Relaxed structures from a DFT study of the aqueous cleavage of the Si-O bond of Si(OH)2F-OSiH3 (a cluster model of SiO2) by acid hydrolysis with H3O⁺; 4 further explicit waters

They can include metastable forms and fragments. Learned potentials proposed many of the starting structures.

The reactants' complex (1 F, 16 H, 8 O and 2 Si atoms, charge +1, singlet), relaxed in B3LYP-D4 in a continuum of water:
27
pbc="F F F"
O -1.532 1.089 0.803
Si -2.097 -0.131 -0.112
O -1.936 0.169 -1.69
F -3.686 -0.21 0.118
O -1.47 -1.533 0.364
Si -0.404 -2.789 0.391
O 1.774 1.257 -1.032
O 2.271 0.066 1.161
O 0.042 2.999 -0.363
O 0.074 0.369 2.809
O 0.528 -0.324 -2.731
H -0.988 0.855 1.606
H -1.06 0.013 -2.123
H -1.171 -4.055 0.385
H 0.472 -2.719 -0.803
H 0.412 -2.695 1.622
H 1.084 1.994 -0.804
H 1.968 0.736 -0.158
H 1.339 0.629 -1.688
H 1.502 0.117 1.778
H 2.474 -0.878 1.068
H -0.637 2.413 0.049
H -0.397 3.424 -1.116
H 0.211 1.02 3.517
H -0.206 -0.445 3.26
H 0.754 -1.266 -2.644
H 0.678 -0.104 -3.666

The products' complex (1 F, 16 H, 8 O and 2 Si atoms, charge +1, singlet), relaxed in B3LYP-D4 in a continuum of water:
27
pbc="F F F"
O -1.683 -0.309 2.219
Si -0.205 -0.915 2.028
O -0.052 -1.974 0.783
F 0.11 -1.7 3.391
O -2.441 1.084 0.074
Si -3.219 0.447 -1.25
O 3.309 -0.392 0.691
O 1.692 -1.387 -1.13
O 0.028 2.103 -0.146
O 0.894 0.25 1.776
O 0.78 0.627 -2.299
H -2.066 0.211 1.461
H -0.599 -2.774 0.728
H -4.258 -0.46 -0.717
H -2.265 -0.305 -2.104
H -3.846 1.523 -2.058
H 3.877 -1.023 1.164
H -1.595 1.59 -0.065
H 3.886 0.353 0.451
H 2.422 -1.034 -0.531
H 0.983 -1.702 -0.496
H 0.247 3.04 -0.023
H 0.432 1.619 0.609
H 1.293 -0.552 -1.65
H 1.809 0.027 1.466
H -0.027 0.411 -2.796
H 0.493 1.241 -1.575

An intermediate (1 F, 16 H, 8 O and 2 Si atoms, charge +1, singlet), relaxed in B3LYP-D4 in a continuum of water:
27
pbc="F F F"
O 0.626 -0.125 0.943
Si -0.176 -1.662 0.224
O -0.222 -2.211 1.787
F -0.913 -3.059 -0.411
O 1.172 -1.807 -0.713
Si 1.69 -2.792 -1.928
O -0.576 3.248 -0.878
O -2.057 1.677 0.44
O 1.607 1.578 -0.85
O -1.413 -0.675 -0.349
O -0.776 1.36 2.725
H 0.149 0.383 1.65
H -0.653 -3.072 1.892
H 1.838 -4.189 -1.451
H 3.011 -2.282 -2.366
H 0.748 -2.76 -3.073
H -1.488 2.348 -0.121
H -0.888 3.417 -1.781
H 0.256 2.722 -0.973
H -1.835 0.741 0.088
H -1.679 1.685 1.37
H 1.783 1.107 -1.681
H 1.009 0.527 0.287
H -2.122 -1.143 -0.817
H 2.457 1.976 -0.598
H -0.315 2.109 3.137
H -1.231 0.898 3.449

An intermediate (1 F, 16 H, 8 O and 2 Si atoms, charge +1, singlet), relaxed in B3LYP-D4 in a continuum of water:
27
pbc="F F F"
O 0.076 0.987 2.398
Si -0.962 1.03 1.113
O -1.177 -0.424 0.223
F -2.33 0.657 2.02
O 0.502 1.347 0.036
Si 0.608 2.384 -1.306
O 2.591 0.14 0.58
O 2.509 -2.067 -1
O 0.084 -1.113 -1.806
O -1.587 2.425 0.483
O -2.987 -2.169 0.637
H -0.338 0.762 3.244
H -0.626 -0.716 -0.634
H 1.893 2.017 -1.938
H -0.519 2.123 -2.219
H 0.64 3.79 -0.859
H 1.396 0.81 0.292
H 2.606 -0.114 1.517
H 2.622 -0.705 0.063
H 3.205 -2.119 -1.676
H 2.508 -2.937 -0.568
H -0.403 -1.799 -2.29
H 0.954 -1.517 -1.562
H -1.929 -1.093 0.433
H -2.498 2.639 0.732
H -2.954 -2.531 1.539
H -3.883 -1.806 0.548

An intermediate (1 F, 16 H, 8 O and 2 Si atoms, charge +1, singlet), relaxed in B3LYP-D4 in a continuum of water:
27
pbc="F F F"
O -0.431 1.152 -1.988
Si 0.565 -0.182 -1.863
O -0.064 -1.55 -1.123
F 0.257 -0.733 -3.425
O 0.852 0.451 -0.089
Si 0.808 2.062 0.458
O -0.63 -0.655 2.837
O -2.796 0.939 -0.461
O -1.911 -1.171 0.693
O 2.201 -0.054 -2.074
O 1.817 -1.208 1.64
H -0.738 1.361 -2.883
H -0.32 -2.258 -1.735
H 1.498 2.915 -0.527
H -0.59 2.48 0.664
H 1.539 2.028 1.742
H 0.291 -0.9 2.594
H 1.27 -0.224 0.548
H -0.869 -1.228 3.582
H -2.333 -0.308 0.325
H -2.893 1.711 0.118
H -1.185 -1.4 0.028
H -1.436 -0.957 1.587
H -2.011 1.134 -1.022
H 2.512 -0.321 -2.952
H 2.682 -0.965 2.011
H 1.917 -2.118 1.314

An intermediate (1 F, 16 H, 8 O and 2 Si atoms, charge +1, singlet), relaxed in B3LYP-D4 in a continuum of water:
27
pbc="F F F"
O -1.291 1.041 -1.244
Si -1.324 0.267 0.246
O -0.665 -1.3 0.396
F -2.837 -0.471 -0.173
O -1.998 0.961 1.597
Si -3.486 0.943 2.303
O 1.561 -2.015 1.145
O 2.243 0.994 -0.828
O 0.822 1.514 -2.898
O 3.2 -1.514 -0.812
O 0.247 0.966 0.612
H 1.816 1.217 -1.731
H -1.281 -2.033 0.247
H -3.888 -0.433 2.685
H -4.516 1.525 1.409
H -3.391 1.772 3.529
H 1.531 -2.964 1.361
H -2.063 0.838 -1.793
H 2.223 -1.888 0.386
H 2.64 0.081 -0.886
H 3.051 -2.035 -1.619
H 0.841 2.442 -3.179
H 0.578 -1.7 0.814
H -0.004 1.413 -2.359
H 4.145 -1.611 -0.606
H 1.396 0.951 -0.159
H 0.448 1.04 1.556
